Relaxed surfaces of La5PS4 (I4/mmm)

Miller indices refer to the conventional cell with roughly a = 4.2 Å, c = 29.6 Å. A slab's termination, or an adsorbate's site, needn't be the most stable one. Unless it was free, the lattice is the bulk crystal's, which may come from another functional.

A (110) slab (20 La, 4 P and 16 S atoms), relaxed in r2SCAN+rVV10:
40
Lattice="5.9031 0 0 -2.9515 14.755 0 0 0 24.4946" pbc="T T F"
P 2.952 0 7.71
S 2.952 5.904 7.74
S 0 8.851 7.74
S 0 2.987 7.767
S 2.952 11.768 7.767
La 0 0 7.893
La 2.952 2.929 7.95
La 0 5.932 8.001
La 2.952 8.823 8.001
La 0 11.826 7.95
P 0 0 10.736
La 2.952 0 10.784
La 0 2.941 10.793
S 2.952 2.968 10.769
S 0 5.894 10.809
La 2.952 5.926 10.766
La 0 8.829 10.766
S 2.952 8.861 10.809
S 0 11.787 10.769
La 2.952 11.814 10.793
La 0 0 13.71
La 2.952 2.941 13.702
S 0 2.968 13.726
La 0 5.926 13.728
S 2.952 5.894 13.685
La 2.952 8.829 13.728
S 0 8.861 13.685
La 0 11.814 13.702
S 2.952 11.787 13.726
P 2.952 0 13.758
La 0 2.929 16.544
La 2.952 5.932 16.493
La 0 8.823 16.493
La 2.952 11.826 16.544
La 2.952 0 16.602
S 2.952 2.987 16.728
S 0 11.768 16.728
P 0 0 16.784
S 0 5.904 16.754
S 2.952 8.851 16.754

A (001) slab (5 La, 1 P and 4 S atoms), relaxed in r2SCAN+rVV10 with the first 2 atoms held:
10
Lattice="4.1741 0 0 0 4.1741 0 0 0 27.4671" pbc="T T F"
S 0 0 13.7
La 2.087 2.087 13.727
S 0 0 7.708
La 2.087 2.087 7.987
La 0 0 10.726
S 2.087 2.087 10.799
La 0 0 16.675
P 2.087 2.087 16.661
La 2.087 2.087 19.484
S 0 0 19.726

A (112) slab (20 La, 4 P and 16 S atoms), relaxed in r2SCAN+rVV10 with the first 16 atoms held:
40
Lattice="5.9031 0 0 0 15.0473 0 0 0 26.6425" pbc="T T F"
S 0 7.524 11.293
La 2.952 7.503 11.289
La 0 10.421 11.873
S 2.952 10.395 11.868
P 0 13.31 12.451
La 2.952 13.31 12.451
La 0 1.153 13.029
S 2.952 1.179 13.034
S 0 4.05 13.608
La 2.952 4.071 13.613
La 0 6.924 14.183
S 2.952 6.945 14.188
S 0 9.816 14.762
La 2.952 9.842 14.767
La 0 12.731 15.345
P 2.952 12.731 15.345
S 0 5.319 7.808
La 2.952 5.443 8.043
S 2.952 8.189 8.346
La 0 8.11 8.566
S 0 11.02 8.907
La 2.952 11.016 9.11
P 2.952 13.915 9.447
La 0 13.875 9.648
S 0 1.736 10.103
La 2.952 1.664 10.253
La 0 4.622 10.696
S 2.952 4.595 10.714
S 0 0.615 15.974
La 2.952 0.591 15.951
La 0 3.562 16.362
S 2.952 3.507 16.555
La 2.952 6.376 16.928
S 0 6.345 17.166
La 0 9.269 17.528
S 2.952 9.177 17.716
La 2.952 12.11 18.125
P 0 12.083 18.334
La 0 14.822 18.681
S 2.952 14.956 18.84

A (001) slab (5 La, 1 P and 4 S atoms), relaxed in r2SCAN+rVV10:
10
Lattice="4.1741 0 0 0 4.1741 0 0 0 27.4858" pbc="T T F"
S 2.087 2.087 7.723
La 0 0 7.979
S 0 0 10.801
La 2.087 2.087 10.775
La 0 0 13.743
P 2.087 2.087 13.743
S 0 0 16.685
La 2.087 2.087 16.711
La 0 0 19.506
S 2.087 2.087 19.763

A (112) slab (20 La, 4 P and 16 S atoms), relaxed in r2SCAN+rVV10:
40
Lattice="5.9031 0 0 0 15.0473 0 0 0 26.6462" pbc="T T F"
S 2.952 8.199 7.783
La 0 8.286 8.021
S 0 11.038 8.356
La 2.952 11.038 8.554
P 2.952 13.943 8.887
La 0 13.893 9.063
S 0 1.776 9.511
La 2.952 1.681 9.688
S 2.952 4.581 10.131
La 0 4.576 10.313
S 0 7.489 10.69
La 2.952 7.466 10.657
La 0 10.402 11.312
S 2.952 10.389 11.293
P 0 13.321 11.846
La 2.952 13.304 11.901
La 0 1.147 12.478
S 2.952 1.169 12.46
S 0 4.056 13.085
La 2.952 4.053 13.105
La 0 6.942 13.541
S 2.952 6.939 13.561
S 0 9.825 14.186
La 2.952 9.847 14.168
La 0 12.738 14.745
P 2.952 12.721 14.8
La 2.952 0.593 15.334
S 0 0.605 15.353
La 0 3.529 15.99
S 2.952 3.506 15.956
La 2.952 6.418 16.333
S 0 6.414 16.516
La 0 9.313 16.958
S 2.952 9.219 17.135
La 2.952 12.149 17.583
P 0 12.099 17.759
La 0 15.004 18.092
S 2.952 15.004 18.29
La 2.952 2.708 18.625
S 0 2.796 18.864

A (114) slab (20 La, 4 P and 16 S atoms), relaxed in r2SCAN+rVV10:
40
Lattice="5.9031 0 0 2.9515 15.892 0 0 0 26.07" pbc="T T F"
S 2.952 8.857 7.797
La 5.903 8.951 7.982
S 5.903 2.27 8.349
La 2.952 2.334 8.617
P 5.903 11.573 8.843
La 2.952 11.523 9.04
S 2.952 4.94 9.46
La 5.903 4.848 9.647
S 2.952 14.265 10.043
La 5.903 14.157 10.184
La 2.952 7.682 10.526
S 5.903 7.681 10.493
S 2.952 1.063 11.099
La 5.903 1.097 11.071
P 2.952 10.419 11.639
La 5.903 10.396 11.685
La 2.952 3.789 12.23
S 5.903 3.827 12.27
La 2.952 13.11 12.831
S 5.903 13.165 12.814
La 5.903 6.614 13.239
S 2.952 6.559 13.256
La 2.952 0.043 13.84
S 5.903 0.006 13.8
La 2.952 9.328 14.385
P 5.903 9.305 14.431
La 5.903 2.735 14.999
S 2.952 2.77 14.971
La 5.903 12.042 15.544
S 2.952 12.044 15.577
La 2.952 5.567 15.886
S 5.903 5.46 16.027
La 2.952 14.876 16.423
S 5.903 14.784 16.61
La 5.903 8.201 17.03
P 2.952 8.151 17.227
La 2.952 1.498 17.453
S 5.903 1.562 17.721
La 2.952 10.773 18.088
S 5.903 10.867 18.273

A (211) slab (30 La, 6 P and 24 S atoms), relaxed in r2SCAN+rVV10 with the first 22 atoms held:
60
Lattice="9.3336 0 0 2.8001 14.7845 0 0 0 26.6314" pbc="T T F"
S 4.667 6.184 11.359
La 4.667 3.236 11.546
P 4.667 0.295 11.732
La 7.467 12.138 11.918
S 7.467 9.19 12.105
La 7.467 6.265 12.29
S 7.467 3.321 12.476
La 7.467 0.354 12.664
S 10.267 12.171 12.851
La 10.267 9.227 13.037
S 10.267 6.302 13.222
La 0.933 3.353 13.409
P 0.933 0.412 13.595
La 3.733 12.256 13.781
S 3.733 9.307 13.968
La 3.733 6.382 14.153
S 3.733 3.439 14.339
La 3.733 0.471 14.527
S 6.534 12.288 14.714
La 6.534 9.345 14.9
S 6.534 6.42 15.085
La 6.534 3.471 15.272
P 2.942 0.012 7.941
La 2.949 2.803 7.997
S 5.709 8.971 8.396
La 5.777 11.938 8.369
S 5.646 3.097 8.692
La 5.661 6.1 8.758
La 5.627 0.119 9.051
S 8.46 11.911 9.084
S 8.414 6.058 9.441
La 8.397 8.981 9.488
P 8.408 0.164 9.812
La 8.345 3.101 9.799
S 1.879 9.063 10.195
La 11.149 12.049 10.186
La 1.823 6.14 10.488
S 1.86 3.178 10.578
La 1.851 0.218 10.76
S 4.659 12.049 10.958
La 4.644 9.117 11.182
P 6.53 0.542 15.552
La 9.348 12.382 15.667
S 9.34 9.426 15.829
La 9.351 6.488 16.05
S 9.321 3.539 16.214
La 9.389 0.576 16.286
La 2.844 9.46 16.6
S 2.785 12.403 16.618
La 2.781 3.578 16.996
S 2.799 6.537 16.999
La 5.59 12.503 17.345
P 2.754 0.663 17.417
La 5.63 6.547 17.744
S 5.511 9.533 17.741
S 5.469 3.652 18.04
La 5.426 0.719 18.139
La 8.202 9.694 18.38
S 8.285 12.595 18.46
S 8.253 6.942 18.694

A (211) slab (30 La, 6 P and 24 S atoms), relaxed in r2SCAN+rVV10 with the first 22 atoms held:
60
Lattice="9.3336 0 0 2.8001 14.7845 0 0 0 26.6329" pbc="T T F"
La 4.667 9.109 11.361
S 4.667 6.184 11.546
La 4.667 3.236 11.733
P 4.667 0.295 11.919
La 7.467 12.138 12.105
S 7.467 9.19 12.291
La 7.467 6.265 12.476
S 7.467 3.321 12.662
La 7.467 0.354 12.85
S 10.267 12.171 13.038
La 10.267 9.227 13.224
S 10.267 6.302 13.409
La 0.933 3.353 13.595
P 0.933 0.412 13.782
La 3.733 12.256 13.968
S 3.733 9.307 14.154
La 3.733 6.382 14.339
S 3.733 3.439 14.525
La 3.733 0.471 14.713
S 6.534 12.288 14.901
La 6.534 9.345 15.087
S 6.534 6.42 15.272
S 2.95 5.672 7.947
P 5.735 14.757 8.107
La 2.969 2.862 8.16
La 5.782 11.936 8.543
S 5.747 8.969 8.598
S 5.656 3.087 8.89
La 5.559 6.082 8.879
La 5.616 0.104 9.234
S 8.468 11.911 9.272
S 8.394 6.07 9.63
La 8.421 8.99 9.67
P 8.397 0.174 10
La 8.347 3.095 10.016
S 1.89 9.084 10.403
La 11.156 12.062 10.374
La 1.849 6.139 10.568
S 1.861 3.184 10.752
La 1.848 0.215 10.932
S 4.665 12.046 11.139
La 6.563 3.468 15.469
P 6.536 0.541 15.74
La 9.34 12.381 15.85
S 9.348 9.433 15.99
La 9.377 6.494 16.151
S 9.337 3.557 16.423
La 9.397 0.583 16.477
La 2.835 9.447 16.827
S 2.783 12.4 16.8
La 2.805 3.583 17.177
S 2.802 6.541 17.177
La 5.593 12.48 17.538
P 2.763 0.658 17.604
La 5.559 6.542 17.886
S 5.497 9.519 17.95
S 5.506 3.665 18.245
La 5.433 0.717 18.326
La 8.21 9.751 18.515
S 8.284 12.584 18.634

A (213) slab (30 La, 6 P and 24 S atoms), relaxed in r2SCAN+rVV10 with the first 22 atoms held:
60
Lattice="9.3336 0 0 -0.9334 15.0183 0 0 0 26.4606" pbc="T T F"
S 4.667 6.668 11.305
La 1.867 0.696 11.488
S 7.467 9.743 11.671
La 4.667 3.765 11.856
S 0.933 12.793 12.042
La 7.467 6.863 12.218
P 4.667 0.87 12.405
La 0.933 9.895 12.592
S 7.467 3.965 12.768
La 3.733 12.993 12.954
S 0.933 7.016 13.139
La 7.467 1.044 13.322
S 3.733 10.091 13.505
La 0.933 4.113 13.69
S 6.534 13.141 13.876
La 3.733 7.211 14.052
P 0.933 1.218 14.239
La 6.534 10.243 14.426
S 3.733 4.313 14.602
La 0 13.341 14.788
S 6.534 7.364 14.973
La 3.733 1.392 15.156
La -0.749 14.898 7.964
S 5.73 8.868 8.169
La 2.837 3.01 8.382
S 8.531 12.12 8.433
P 2.852 0.15 8.653
La 5.652 6.164 8.735
S 5.611 3.231 9.044
La 8.361 9.269 9.048
S 8.4 6.337 9.433
La 1.904 12.311 9.44
La 5.557 0.362 9.753
S 1.858 9.388 9.794
La 8.372 3.433 10.051
S 4.685 12.46 10.199
P 8.411 0.501 10.474
La 1.824 6.527 10.458
La 4.639 9.569 10.736
S 1.856 3.612 10.949
La 7.444 12.657 11.13
S 0.012 10.418 15.323
La 6.554 4.412 15.578
S 2.802 13.517 15.741
La 0.025 7.537 15.904
P 6.532 1.541 16.097
La 2.833 10.596 16.173
S 0.029 4.652 16.45
La 5.647 13.705 16.487
S 2.808 7.7 16.834
La -0.034 1.744 16.892
S 5.583 10.826 17.217
La 2.843 4.702 17.319
La 5.642 7.882 17.611
S 8.351 13.892 17.601
P 2.664 1.856 17.917
La 8.352 10.949 17.88
S 5.457 5.175 18.096
La 1.724 14.169 18.28
S 8.292 8.271 18.465

A (213) slab (30 La, 6 P and 24 S atoms), relaxed in r2SCAN+rVV10 with the first 22 atoms held:
60
Lattice="9.3336 0 0 -0.9334 15.0183 0 0 0 26.4596" pbc="T T F"
La 3.733 12.993 11.304
S 0.933 7.016 11.488
La 7.467 1.044 11.671
S 3.733 10.091 11.854
La 0.933 4.113 12.039
S 6.534 13.141 12.226
La 3.733 7.211 12.401
P 0.933 1.218 12.588
La 6.534 10.243 12.776
S 3.733 4.313 12.951
La 0 13.341 13.138
S 6.534 7.364 13.322
La 3.733 1.392 13.505
S 0 10.439 13.688
La 6.534 4.461 13.873
S 2.8 13.489 14.06
La 0 7.559 14.235
P 6.534 1.566 14.422
La 2.8 10.591 14.61
S 0 4.661 14.785
La 5.6 13.689 14.972
S 2.8 7.712 15.156
S 8.516 6.138 7.992
La 5.76 0.219 8.137
S 2.033 9.267 8.382
La 8.438 3.412 8.518
S 4.818 12.464 8.613
P 8.435 0.461 8.806
La 1.817 6.531 8.841
S 1.864 3.582 9.24
La 4.649 9.616 9.219
S 4.654 6.693 9.618
La 7.515 12.666 9.613
La 1.811 0.699 9.937
S 7.467 9.758 10.002
La 4.631 3.771 10.253
S 0.96 12.809 10.384
La 7.446 6.868 10.547
P 4.668 0.844 10.656
La 0.919 9.927 10.929
S 7.456 3.967 11.111
La 0.024 1.735 15.361
S 5.616 10.768 15.471
La 2.834 4.771 15.769
S 8.401 13.859 15.932
La 5.642 7.887 16.002
P 2.809 1.896 16.281
La 8.415 10.936 16.37
S 5.644 5.026 16.656
La 1.913 14.043 16.669
S 8.399 8.053 17.019
La 5.576 2.098 17.071
S 1.811 11.186 17.422
La 8.468 5.049 17.493
La 1.821 8.263 17.719
S 4.597 14.226 17.769
La 4.605 11.345 17.987
P 8.279 2.203 18.115
S 1.763 5.582 18.305
La 7.286 14.507 18.458
